Relaxed surfaces of KNa3Ga4Te8 (P21)

Miller indices refer to the conventional cell with roughly a = 10.4 Å, b = 9.5 Å, c = 10.5 Å, beta = 91.0°. A slab's termination, or an adsorbate's site, needn't be the most stable one. Unless it was free, the lattice is the bulk crystal's, which may come from another functional.

A (100) slab (16 Ga, 4 K, 12 Na and 32 Te atoms), relaxed in r2SCAN+rVV10 with the first 32 atoms held:
64
Lattice="9.4711 0 0 0 10.5318 0 0 0 34.8003" pbc="T T F"
Te 1.908 2.313 12.812
Na 2.599 5.649 12.937
Te 5.586 7.398 13.167
Ga 2.494 10.334 13.278
Ga 7.189 5.376 13.548
Te 0.902 8.298 13.701
Te 6.334 2.904 13.788
Na 7.137 10.114 13.888
Te 4.031 0.073 15.385
K 9.462 3.032 15.509
Ga 4.793 2.553 15.864
Te 3.148 4.567 15.994
Te 7.883 5.965 16.042
Ga 0.057 7.978 16.173
K 4.727 7.5 16.528
Te 8.766 10.459 16.652
Na 2.401 0.418 18.149
Te 1.598 7.628 18.248
Te 5.638 2.234 18.336
Ga 2.454 5.155 18.489
Ga 7.23 0.198 18.759
Te 0.85 3.134 18.869
Na 7.334 4.883 19.1
Te 6.644 8.219 19.225
Te 4.131 5.346 20.499
Na 0.015 8.464 20.908
Ga 4.844 7.847 21.054
Te 7.986 0.792 21.238
Te 3.251 9.912 21.168
Ga 0.108 2.858 21.351
Na 4.751 2.24 21.497
Te 8.867 5.358 21.907
Te 1.304 7.449 7.406
Na 3.705 9.52 7.622
Te 5.438 1.796 7.853
Te 0.8 3.095 8.367
Ga 1.974 5.394 8.583
Na 7.205 4.358 8.68
Te 6.492 8.075 8.686
Ga 6.745 0.097 9.057
Te 4.006 5.204 10.158
Na 0.228 8.228 10.245
Ga 4.853 7.648 10.69
Te 3.241 9.701 10.816
Ga 0.201 2.734 10.885
Te 8.3 0.481 11.038
Na 4.596 2.131 11.012
Te 8.765 5.171 11.445
Te 1.758 2.458 23.303
Te 5.582 7.518 23.578
Ga 2.471 10.509 23.646
Na 2.784 5.647 23.688
Ga 7.23 5.503 23.914
Te 1.031 8.353 23.942
Te 6.311 3.048 24.096
Na 6.804 10.405 24.242
Ga 4.313 2.894 25.676
Te 3.861 0.312 25.84
Ga 8.979 8.236 25.992
Te 8.175 5.821 26.35
K 0.335 2.555 26.516
Te 3.124 4.734 26.804
K 5.222 7.659 27.116
Te 7.95 10.126 27.181

A (100) slab (16 Ga, 4 K, 12 Na and 32 Te atoms), relaxed in r2SCAN+rVV10 with the first 32 atoms held:
64
Lattice="9.4711 0 0 0 10.5318 0 0 0 35.0237" pbc="T T F"
Te 4.031 0.073 13.035
K 9.462 3.032 13.159
Ga 4.793 2.553 13.514
Te 3.148 4.567 13.644
Te 7.883 5.965 13.692
Ga 0.057 7.978 13.823
K 4.727 7.5 14.178
Te 8.766 10.459 14.302
Na 2.401 0.418 15.799
Te 1.598 7.628 15.898
Te 5.638 2.234 15.986
Ga 2.454 5.155 16.139
Ga 7.23 0.198 16.409
Te 0.85 3.134 16.519
Na 7.334 4.883 16.75
Te 6.644 8.219 16.875
Te 4.131 5.346 18.149
Na 0.015 8.464 18.558
Ga 4.844 7.847 18.704
Te 3.251 9.912 18.818
Te 7.986 0.792 18.888
Ga 0.108 2.858 19.001
Na 4.751 2.24 19.147
Te 8.867 5.358 19.557
Te 1.908 2.486 20.83
Na 2.599 5.821 20.956
Te 5.586 7.571 21.186
Ga 2.494 10.507 21.297
Ga 7.189 5.549 21.566
Te 0.902 8.47 21.72
Te 6.334 3.076 21.807
Na 7.137 10.287 21.907
Te 3.534 5.313 7.659
Te 7.629 0.7 8.213
Na 0.271 8.924 8.288
Te 3.369 9.754 8.423
Na 4.887 2.536 8.577
Ga 4.325 7.368 8.721
Ga 9.059 2.5 9.15
Te 8.833 5.1 9.181
Te 1.805 2.199 10.389
Na 2.317 5.409 10.577
Te 5.765 7.523 10.818
Ga 2.566 10.265 10.9
Ga 7.195 5.394 11.196
Te 0.951 8.244 11.347
Na 7.253 10.294 11.32
Te 6.282 2.954 11.432
Te 3.912 0.245 23.499
K 0.059 3.112 23.695
Ga 4.864 2.662 23.926
Te 3.318 4.8 23.884
Te 7.967 6.091 24.062
Ga 0.07 8.166 24.176
Te 8.58 0.031 24.621
K 4.9 7.701 24.748
Ga 1.924 5.255 25.986
Te 1.606 7.811 26.281
Ga 6.732 0.063 26.4
Na 2.642 1.191 26.44
Te 5.663 2.431 26.41
Te 0.712 3.576 27.302
Na 8.339 6.43 27.355
Te 6.124 8.703 27.837

A (001) slab (16 Ga, 4 K, 12 Na and 32 Te atoms), relaxed in r2SCAN+rVV10 with the first 32 atoms held:
64
Lattice="9.4711 0 0 0 10.3702 0 0 0 35.1774" pbc="T T F"
Te 7.883 10.318 13.052
Na 2.599 7.208 13.316
Ga 7.189 7.814 13.599
Te 4.131 4.394 13.745
Te 8.867 5.801 13.756
Ga 2.454 2.381 13.902
Na 7.334 2.987 14.185
Te 3.148 10.247 14.448
Te 0.85 2.727 15.93
K 9.462 9.736 15.976
Te 6.334 8.014 16.075
Ga 0.108 5.205 16.247
Ga 4.793 10.083 16.46
Te 1.908 7.027 16.649
Te 5.638 2.179 16.82
Na 4.751 5.34 16.867
Te 7.986 5.057 18.31
Na 2.401 1.962 18.633
Ga 7.23 2.568 18.863
Te 4.031 9.563 18.932
Te 8.766 0.457 19.099
Ga 2.494 7.452 19.168
Na 7.137 8.058 19.398
Te 3.251 4.963 19.721
Na 0.015 4.679 21.164
Te 0.902 7.841 21.211
Te 6.644 2.992 21.382
Ga 0.057 10.307 21.571
Ga 4.844 4.815 21.784
Te 1.598 2.006 21.956
K 4.727 0.284 22.055
Te 5.586 7.292 22.101
Te 8.55 4.939 7.583
Te 4.157 9.457 7.867
Na 2.11 1.467 8.217
Na 6.25 6.97 8.314
Te 8.603 0.497 8.518
Ga 7.821 2.937 8.798
Te 3.359 5.198 9.123
Ga 2.917 7.78 9.191
Na 0.137 5.052 10.596
Te 1.014 8.111 10.848
Ga 9.455 0.162 10.994
Te 6.56 3.049 11.025
K 4.623 0.259 11.251
Ga 4.852 4.979 11.265
Te 1.558 2.224 11.398
Te 5.678 7.418 11.518
Te 8.035 10.12 23.724
Na 2.721 7.09 24.044
Te 8.635 5.517 24.138
Ga 7.139 7.684 24.17
Te 4.143 4.18 24.266
Ga 2.43 2.199 24.413
Na 7.176 2.765 24.876
Te 3.089 10.096 25.044
Ga 0.632 5.211 26.201
Te 0.919 2.665 26.509
Ga 5.208 10.173 26.47
Te 6.215 7.793 26.608
K 9.287 9.655 27.074
Te 2.026 6.808 27.415
Na 3.786 4.045 27.461
Te 6.119 1.773 27.651

A (111) slab (16 Ga, 4 K, 12 Na and 32 Te atoms), relaxed in r2SCAN+rVV10 with the first 22 atoms held:
64
Lattice="14.0443 0 0 6.2577 12.7068 0 0 0 26.8068" pbc="T T F"
Na 14.04 2.088 11.768
Te 14.521 5.258 11.904
Na 10.034 8.393 11.933
Te 10.581 11.583 11.918
Te 6.92 4.867 12.224
K 5.924 10.365 12.213
Te 16.676 11.153 12.249
Na 9.961 3.856 12.306
K 3.538 4.306 13.231
Na 13.513 10.795 13.168
Te 7.989 1.216 13.636
Te 4.173 7.602 13.576
Te 0.942 0.122 14.145
Ga 13.696 6.145 14.214
Te 11.078 6.342 14.203
Ga 6.49 6.49 14.245
Ga 10.337 0.131 14.255
Ga 9.795 12.472 14.253
Te 11.697 2.335 14.641
Te 7.828 8.703 14.592
Te 14.42 8.476 15.188
Te 4.246 1.934 15.541
Te 10.301 10.94 7.922
Te 14.19 4.653 7.952
Te 7.174 3.896 8.329
Te 17.292 10.243 8.376
Te 14.023 12.645 8.796
Te 3.918 6.301 8.948
Ga 5.707 10.128 8.935
Ga 9.563 3.788 9.119
Ga 2.384 4.294 9.132
Ga 12.525 10.634 9.131
Te 6.644 12.473 9.392
Te 7.399 8.32 9.544
Te 10.526 6.094 9.638
Ga 13.11 6.05 9.842
Ga 9.213 12.36 9.781
Te 11.176 1.963 9.858
Ga 6.335 5.901 9.86
Ga 16.359 12.235 9.88
Te 3.316 2.256 10.387
Te 13.393 8.66 10.52
Na 6.399 1.887 10.817
Na 16.449 8.176 10.902
Ga 17.016 8.527 15.722
Ga 6.859 2.155 15.826
Ga 14.08 1.938 15.861
Te 14.878 4.47 15.921
Ga 10.131 8.213 15.867
Te 11 10.731 15.886
Te 6.793 4.838 16.239
Te 17.061 11.187 16.231
Na 9.868 4.619 16.538
Na 6.112 11.013 16.461
Na 13.97 11.51 16.699
Na 3.765 4.897 17.024
Na 3.367 0.111 17.847
Na 7.033 7.452 17.82
Te 17.843 7.77 18.025
Te 7.685 1.475 18.128
Te 14.44 0.907 18.201
K 13.779 6.938 18.207
K 11.078 1.141 18.329
Te 10.151 7.286 18.252

A (11-1) slab (16 Ga, 4 K, 12 Na and 32 Te atoms), relaxed in r2SCAN+rVV10 with the first 26 atoms held:
64
Lattice="14.0443 0 0 -6.5164 12.5761 0 0 0 26.5257" pbc="T T F"
K -0.463 6.035 11.181
Na 7.126 7.082 11.155
K 3.538 0.8 11.304
Na 3.445 12.348 11.361
Te 6.845 3.868 11.944
Te -3.314 10.077 11.965
Te 1.032 3.164 12.132
Te 4.735 9.492 12.206
Na -0.171 10.19 12.685
Na 9.957 3.928 12.82
Na 7.524 11.166 12.781
Na 3.647 5.011 12.89
Te 1.441 7.582 13.636
Te 11.697 1.334 13.668
Ga 6.805 2.29 14.083
Te 8.033 8.044 14.076
Ga -3.444 8.506 14.081
Ga 0.044 2.204 14.341
Te -2.214 6.218 14.256
Te 1.473 12.55 14.31
Te 4.246 2.008 14.387
Ga 3.77 8.462 14.403
Te 0.942 0.018 15.515
Ga 10.337 0.123 15.55
Ga 0.103 6.404 15.54
Te 4.691 6.309 15.661
Te 7.586 4.187 7.74
Te -2.732 10.622 7.883
Te 0.213 4.355 8.215
Te 4.004 2.436 8.407
Te 3.933 10.866 8.445
Te 7.676 8.701 8.586
Ga 2.672 4.524 8.865
Ga 6.412 10.854 8.936
Ga 9.678 4.515 9.085
Ga -0.547 10.921 9.098
Ga 6.336 2.81 9.555
Ga -3.982 9.098 9.598
Te 0.67 8.782 9.752
Te 0.375 0.094 9.854
Te 10.936 2.434 9.911
Te 4.065 6.389 9.912
Ga -0.485 2.571 10.006
Ga 3.267 8.906 10.042
Te 7.059 0.325 10.222
Te 10.485 6.563 10.323
Te 8.132 3.819 15.712
Te -2.212 10.199 15.698
Ga 7.392 6.328 15.996
Ga 3.543 0.144 16.115
Te 0.563 3.91 16.243
Na 0.825 9.963 16.246
Te 4.044 10.183 16.311
Na 3.684 3.497 17.003
K 7.395 9.795 17.069
K 11.077 4.52 17.307
Na 7.322 1.414 17.616
Na -0.604 1.428 17.776
Te 10.46 1.094 17.949
Te 0.153 7.423 17.93
Na 3.15 7.656 17.984
Na -2.826 8.295 17.98
Te 8.473 6.864 18.279
Te 4.338 0.819 18.432

A (001) slab (16 Ga, 4 K, 12 Na and 32 Te atoms), relaxed in r2SCAN+rVV10 with the first 40 atoms held:
64
Lattice="9.4711 0 0 0 10.3702 0 0 0 37.4893" pbc="T T F"
Te 7.986 5.232 12.774
Na 2.401 2.137 13.097
Ga 7.23 2.743 13.327
Te 4.031 9.738 13.396
Te 8.766 0.632 13.563
Ga 2.494 7.627 13.632
Na 7.137 8.233 13.862
Te 3.251 5.138 14.185
Na 0.015 4.855 15.628
Te 0.902 8.016 15.675
Te 6.644 3.168 15.846
Ga 0.057 0.112 16.035
Ga 4.844 4.99 16.248
Te 1.598 2.181 16.42
K 4.727 0.459 16.519
Te 5.586 7.468 16.565
Te 7.883 10.318 18.046
Na 2.599 7.208 18.31
Ga 7.189 7.814 18.593
Te 4.131 4.394 18.739
Te 8.867 5.801 18.75
Ga 2.454 2.381 18.896
Na 7.334 2.987 19.179
Te 3.148 10.247 19.443
Te 0.85 2.727 20.924
K 9.462 9.736 20.97
Te 6.334 8.014 21.07
Ga 0.108 5.205 21.241
Ga 4.793 10.083 21.454
Te 1.908 7.027 21.644
Te 5.638 2.179 21.815
Na 4.751 5.34 21.861
Te 7.986 5.057 23.305
Na 2.401 1.962 23.628
Ga 7.23 2.568 23.858
Te 4.031 9.563 23.926
Te 8.766 0.457 24.093
Ga 2.494 7.452 24.162
Na 7.137 8.058 24.392
Te 3.251 4.963 24.715
Te 4.693 4.608 7.981
Na 4.184 7.567 8.519
Te 3.289 0.226 8.965
Ga 3.487 2.84 9.171
K 9.184 10.206 10.07
Te 1.145 2.992 10.351
Te 6.534 8.135 10.467
Ga 4.965 10.07 10.967
Na 5.011 5.453 11.134
Te 1.821 7.406 11.06
Te 5.789 2.212 11.221
Ga 0.542 5.244 11.274
Ga 5.278 4.951 26.215
Te 1.053 7.983 26.268
Te 6.557 2.789 26.429
Na 0.275 4.742 26.355
Ga 0.23 0.125 26.523
Te 1.798 2.06 27.023
Te 5.881 7.203 27.138
K 4.449 10.359 27.419
Ga 8.223 7.355 28.318
Te 8.025 9.969 28.524
Na 8.919 2.628 28.971
Te 9.429 5.587 29.509

A (10-1) slab (16 Ga, 4 K, 12 Na and 32 Te atoms), relaxed in r2SCAN+rVV10 with the first 24 atoms held:
64
Lattice="9.4711 0 0 0 14.657 0 0 0 29.6692" pbc="T T F"
Ga 2.454 1.896 12.777
Ga 2.494 9.242 12.758
Na 4.751 12.364 12.841
Na 7.334 1.271 13.016
Na 7.137 8.656 13.033
K 4.727 4.94 13.05
Ga 0.057 5.53 13.137
Ga 0.108 12.904 13.175
Te 1.908 11.347 14.205
Te 4.131 0.609 14.333
Te 1.598 3.814 14.357
Te 4.031 7.943 14.439
Te 8.766 6.944 15.231
Te 6.334 11.073 15.313
Te 8.867 14.278 15.336
Te 6.644 3.54 15.465
Ga 4.844 1.983 16.494
Ga 4.793 9.358 16.532
Na 2.401 6.232 16.636
K 9.462 9.947 16.619
Na 2.599 13.616 16.653
Na 0.015 2.523 16.828
Ga 7.23 5.645 16.911
Ga 7.189 12.992 16.892
Te 6.37 3.667 7.773
Te 9.444 6.317 7.817
Te 6.703 10.855 7.831
Te 0.044 13.666 7.773
K 0.102 2.444 8.599
Na 9.149 9.215 9.002
Ga 7.557 5.527 9.297
Ga 7.705 12.874 9.315
Na 2.622 6.19 9.445
Ga 5.288 2.201 9.509
Ga 5.359 9.541 9.492
Na 2.579 13.501 9.483
Te 5.706 14.483 10.318
Te 5.687 7.173 10.372
Te 3.171 3.21 10.551
Te 3.301 10.578 10.583
Te 7.958 4.155 11.547
Te 0.775 0.269 11.643
Te 7.932 11.552 11.638
Te 0.836 7.571 11.651
Te 3.196 3.335 18.032
Te 5.571 7.316 18.018
Te 5.51 14.619 18.026
Te 3.223 10.733 18.122
Te 8.037 4.31 19.087
Te 7.907 11.678 19.118
Te 0.952 7.714 19.297
Te 0.971 0.405 19.351
Na 7.314 1.387 20.186
Ga 0.624 5.347 20.177
Na 7.357 8.697 20.224
Ga 0.552 12.686 20.161
Ga 2.97 2.013 20.354
Ga 2.821 9.361 20.372
Na 4.413 5.673 20.667
K 4.838 12.444 21.071
Te 1.967 4.032 21.838
Te 4.779 1.222 21.896
Te 4.708 8.57 21.852
Te 1.634 11.22 21.897

A (100) slab (16 Ga, 4 K, 12 Na and 32 Te atoms), relaxed in r2SCAN+rVV10 with the first 40 atoms held:
64
Lattice="9.4711 0 0 0 10.5318 0 0 0 36.2493" pbc="T T F"
Te 4.131 5.174 12.236
Na 0.015 8.292 12.646
Ga 4.844 7.674 12.792
Te 3.251 9.74 12.905
Te 7.986 0.62 12.975
Ga 0.108 2.685 13.089
Na 4.751 2.067 13.235
Te 8.867 5.186 13.644
Te 1.908 2.313 14.918
Na 2.599 5.649 15.043
Te 5.586 7.398 15.274
Ga 2.494 10.334 15.384
Ga 7.189 5.376 15.654
Te 0.902 8.298 15.807
Te 6.334 2.904 15.895
Na 7.137 10.114 15.994
Te 4.031 0.073 17.491
K 9.462 3.032 17.615
Ga 4.793 2.553 17.97
Te 3.148 4.567 18.101
Te 7.883 5.965 18.149
Ga 0.057 7.978 18.279
K 4.727 7.5 18.634
Te 8.766 10.459 18.758
Na 2.401 0.418 20.255
Te 5.638 2.234 20.442
Te 1.598 7.628 20.355
Ga 2.454 5.155 20.595
Ga 7.23 0.198 20.865
Te 0.85 3.134 20.976
Na 7.334 4.883 21.206
Te 6.644 8.219 21.331
Te 4.131 5.346 22.605
Na 0.015 8.464 23.014
Ga 4.844 7.847 23.16
Te 7.986 0.792 23.344
Te 3.251 9.912 23.274
Ga 0.108 2.858 23.458
Na 4.751 2.24 23.604
Te 8.867 5.358 24.013
Te 7.524 6.182 7.269
K 5.443 9.035 7.751
Te 8.765 10.402 8.568
Ga 8.773 7.778 8.66
Na 6.941 4.251 9.667
Te 5.087 1.652 9.834
Te 1.624 7.532 9.838
Na 2.169 0.448 10.169
Te 0.607 3.164 10.493
Ga 7.011 0.144 10.568
Ga 2.02 5.244 10.845
Te 6.637 8.08 10.954
Te 1.902 2.452 25.295
Ga 6.755 5.288 25.405
Ga 2.276 10.387 25.682
Te 5.343 7.368 25.756
Na 6.904 10.084 26.08
Te 6.36 3 26.412
Te 0.351 8.879 26.415
Na 2.206 6.281 26.582
Ga 4.038 2.754 27.589
Te 4.029 0.13 27.681
K 0.708 1.497 28.498
Te 2.789 4.35 28.981

A (001) slab (24 Ga, 6 K, 18 Na and 48 Te atoms), relaxed in r2SCAN+rVV10 with the first 36 atoms held:
96
Lattice="9.4711 0 0 0 10.3702 0 0 0 45.7078" pbc="T T F"
Te 1.908 7.027 16.649
Te 5.638 2.179 16.82
Na 4.751 5.34 16.867
Te 7.986 5.057 18.31
Na 2.401 1.962 18.633
Ga 7.23 2.568 18.863
Te 4.031 9.563 18.932
Te 8.766 0.457 19.099
Ga 2.494 7.452 19.168
Na 7.137 8.058 19.398
Te 3.251 4.963 19.721
Na 0.015 4.679 21.164
Te 0.902 7.841 21.211
Te 6.644 2.992 21.382
Ga 0.057 10.307 21.571
Ga 4.844 4.815 21.784
Te 1.598 2.006 21.956
K 4.727 0.284 22.055
Te 5.586 7.292 22.101
Te 7.883 10.143 23.583
Na 2.599 7.033 23.846
Ga 7.189 7.639 24.129
Te 4.131 4.218 24.275
Te 8.867 5.626 24.287
Ga 2.454 2.206 24.432
Na 7.334 2.812 24.715
Te 3.148 10.072 24.979
Te 0.85 2.552 26.46
K 9.462 9.561 26.506
Te 6.334 7.838 26.606
Ga 0.108 5.029 26.777
Ga 4.793 9.908 26.99
Te 1.908 6.852 27.18
Te 5.638 2.004 27.351
Na 4.751 5.165 27.397
Te 7.986 4.881 28.841
Te 8.532 4.844 7.639
Te 4.05 9.383 7.803
Na 1.995 1.384 8.167
Na 6.2 6.894 8.312
Te 8.518 0.401 8.583
Ga 7.798 2.863 8.89
Te 3.354 5.174 9.144
Ga 2.878 7.742 9.23
Na 0.146 5.069 10.625
Ga 9.428 0.101 11.043
Te 1.092 8.093 11.015
K 4.623 0.214 11.116
Te 6.519 3.023 11.103
Ga 4.835 4.981 11.299
Te 1.514 2.194 11.356
Te 5.723 7.398 11.529
Te 7.803 10.309 13.067
Na 2.784 7.268 13.52
Ga 7.224 7.798 13.631
Ga 2.412 2.377 13.837
Te 4.033 4.424 13.752
Te 8.84 5.751 13.787
Na 7.329 2.961 14.233
Te 3.257 10.294 14.34
Te 0.855 2.705 15.915
K 0.03 9.74 15.937
Te 6.309 8.008 16.082
Ga 0.118 5.187 16.253
Ga 4.786 10.096 16.446
Na 2.413 1.795 29.15
Ga 7.228 2.379 29.397
Te 4.028 9.407 29.462
Te 8.726 0.232 29.651
Ga 2.494 7.296 29.707
Na 7.078 7.87 29.895
Te 3.276 4.802 30.226
Na 0.065 4.559 31.622
Te 0.998 7.671 31.821
Te 6.661 2.817 31.907
Ga 0.059 10.105 32.117
Ga 4.871 4.653 32.281
Te 1.554 1.852 32.42
K 4.73 0.124 32.631
Te 5.571 7.152 32.609
Te 8.041 9.955 34.27
Te 8.601 5.354 34.634
Na 2.834 6.931 34.639
Ga 7.124 7.527 34.682
Te 4.156 3.997 34.761
Ga 2.401 2.053 34.877
Na 7.179 2.6 35.409
Te 3.04 9.952 35.564
Ga 0.602 5.059 36.691
Te 0.895 2.512 36.982
Ga 5.169 10.022 36.98
Te 6.159 7.632 37.108
K 9.244 9.494 37.62
Te 1.999 6.639 37.927
Na 3.758 3.873 37.953
Te 6.098 1.608 38.171

A (111) slab (24 Ga, 6 K, 18 Na and 48 Te atoms), relaxed in r2SCAN+rVV10 with the first 42 atoms held:
96
Lattice="14.0443 0 0 6.2577 12.7068 0 0 0 32.6024" pbc="T T F"
K 3.538 4.306 13.231
Na 13.513 10.795 13.168
Te 7.989 1.216 13.636
Te 4.173 7.602 13.576
Te 0.942 0.122 14.145
Ga 13.696 6.145 14.214
Te 11.078 6.342 14.203
Ga 6.49 6.49 14.245
Ga 10.337 0.131 14.255
Ga 9.795 12.472 14.253
Te 11.697 2.335 14.641
Te 7.828 8.703 14.592
Te 14.42 8.476 15.188
Te 4.246 1.934 15.541
Ga 16.988 8.651 15.616
Ga 14.088 2.052 15.704
Ga 6.805 2.323 15.683
Te 15.077 4.461 15.732
Ga 10.157 8.337 15.7
Te 11.122 10.761 15.797
Te 17.117 11.21 16.243
Te 6.845 4.907 16.308
Na 6.216 10.591 16.626
Na 9.957 4.123 16.703
Na 13.911 10.881 17.563
Te 8.134 1.344 17.699
Na 3.647 4.479 17.728
Te 4.194 7.669 17.714
Te 0.533 0.953 18.019
K 13.582 6.451 18.009
Te 10.289 7.239 18.045
Na 9.832 12.649 18.101
K 11.196 0.392 19.027
Na 7.126 6.881 18.964
Te 11.831 3.688 19.371
Te 7.86 10.008 19.432
Te 14.857 8.915 19.941
Ga 7.309 2.231 20.009
Te 4.691 2.428 19.999
Ga 14.148 2.576 20.04
Ga 17.452 8.558 20.048
Ga 10.207 8.924 20.05
Te 14.177 4.636 7.969
Te 10.278 10.949 7.953
Te 7.116 4.007 8.286
Te 17.227 10.373 8.319
Te 7.662 0.004 8.851
Ga 5.628 10.259 8.922
Te 3.804 6.361 8.993
Ga 9.498 3.952 9.103
Ga 2.343 4.29 9.199
Ga 12.48 10.651 9.208
Te 7.332 8.422 9.421
Te 6.61 12.572 9.406
Te 10.522 6.246 9.49
Te 11.104 2.105 9.798
Ga 6.26 6.026 9.776
Ga 13.088 6.077 9.83
Ga 9.178 12.388 9.8
Ga 16.308 12.376 9.815
Te 3.377 2.263 10.385
Te 13.429 8.674 10.54
Na 6.459 2.061 10.831
Na 16.479 8.351 10.902
Na 13.766 2 11.802
Te 14.366 5.134 11.907
Na 9.849 8.282 11.87
Te 10.45 11.47 11.928
Te 6.98 5.022 12.126
K 6.079 10.305 12.244
Te 16.806 11.303 12.157
Na 9.993 3.879 12.421
Te 15.466 4.761 20.626
Te 11.559 11.099 20.641
Te 8.08 4.567 20.914
Te 18.222 10.756 21.214
Ga 10.656 4.602 21.53
Ga 6.768 10.941 21.636
Te 8.513 0.546 21.696
Ga 3.8 4.269 21.729
Te 4.635 6.812 21.663
Ga 13.997 10.704 21.707
Te 14.483 0.906 22.036
Te 10.696 7.252 22.021
Na 13.808 7.123 22.313
Na 3.533 0.726 22.373
Na 7.603 7.534 22.501
Na 11.445 0.938 22.816
Na 17.437 9.005 23.632
Na 14.761 3.512 23.661
Te 11.438 3.802 23.832
Te 7.516 10.191 23.941
K 7.559 3.049 23.999
Te 14.409 9.697 24.042
Te 3.895 3.341 24.107
K 10.978 9.908 24.146

A (11-1) slab (24 Ga, 6 K, 18 Na and 48 Te atoms), relaxed in r2SCAN+rVV10 with the first 42 atoms held:
96
Lattice="14.0443 0 0 -6.5164 12.5761 0 0 0 32.3815" pbc="T T F"
Na -0.171 10.19 12.685
Na 9.957 3.928 12.82
Na 7.524 11.166 12.781
Na 3.647 5.011 12.89
Te 1.441 7.582 13.636
Te 11.697 1.334 13.668
Ga 6.805 2.29 14.083
Te 8.033 8.044 14.076
Ga -3.444 8.506 14.081
Ga 0.044 2.204 14.341
Te -2.214 6.218 14.256
Te 1.473 12.55 14.31
Te 4.246 2.008 14.387
Ga 3.77 8.462 14.403
Te 0.942 0.018 15.515
Ga 10.337 0.123 15.55
Ga 0.103 6.404 15.54
Te 4.691 6.309 15.661
Te 8.134 3.768 15.768
Ga 7.309 6.242 15.846
Te -2.193 10.059 15.799
Ga -2.979 12.555 15.886
Te 0.533 3.911 16.253
Te 3.902 10.197 16.325
K 7.195 9.858 17.037
Na 0.739 10.905 17.011
Na 3.574 3.595 17.216
K 11.196 4.623 17.16
Te 10.859 1.324 17.821
Te 0.458 7.691 17.8
Te 8.69 6.987 17.988
Te 4.864 0.739 18.062
Na -0.041 1.437 18.54
Na 7.653 2.413 18.637
Na 3.57 7.752 18.676
Na -2.741 8.834 18.746
Te 5.31 5.157 19.524
Te -4.946 11.406 19.492
Ga 0.418 6.114 19.939
Te 1.646 11.867 19.932
Ga 4.213 12.33 19.937
Te 5.443 10.042 20.112
Te 7.609 4.208 7.765
Te -2.767 10.611 7.919
Te 0.215 4.331 8.232
Te 4.019 2.414 8.361
Te 3.944 10.816 8.429
Te 7.665 8.599 8.666
Ga 2.679 4.49 8.863
Ga 6.413 10.774 8.964
Ga 9.723 4.487 9.086
Ga -0.555 10.874 9.092
Ga 6.351 2.76 9.513
Ga -3.973 9.013 9.604
Te 0.648 8.732 9.745
Te 0.377 0.038 9.834
Te 10.94 2.389 9.921
Te 4.061 6.363 9.907
Ga -0.479 2.52 9.996
Ga 3.245 8.877 10.034
Te 7.086 0.284 10.18
Te 10.637 6.511 10.285
K 3.579 0.732 11.234
Na 7.115 6.946 11.227
K -0.318 5.958 11.285
Na 3.444 12.303 11.405
Te 6.811 3.848 11.904
Te -3.334 10.056 11.957
Te 1.077 3.065 12.11
Te 4.714 9.492 12.186
Te -2.131 5.78 20.131
Ga 7.712 5.999 20.184
Te 1.621 3.8 20.275
Ga -2.557 12.243 20.269
Te 8.652 3.773 21.272
Te 11.998 1.429 21.539
Ga 3.968 4.095 21.534
Te -1.57 10.062 21.482
Ga 7.708 10.277 21.455
Te 1.781 7.614 21.577
Ga 11.24 3.954 21.905
Ga 1.112 10.14 21.856
Na 0.996 1.177 22.094
Te 8.223 7.737 22.076
Te 4.186 1.459 22.16
Na -2.699 7.3 22.755
K 7.509 1.035 22.93
K 4.732 8.368 23.193
Na 0.968 5.211 23.48
Na 7.165 5.224 23.586
Na -3.187 11.449 23.743
Te 7.834 11.253 23.84
Te 4.164 4.962 23.93
Na 4.869 12.187 23.887
Te 2.156 10.706 24.141
Te -2.051 4.655 24.228
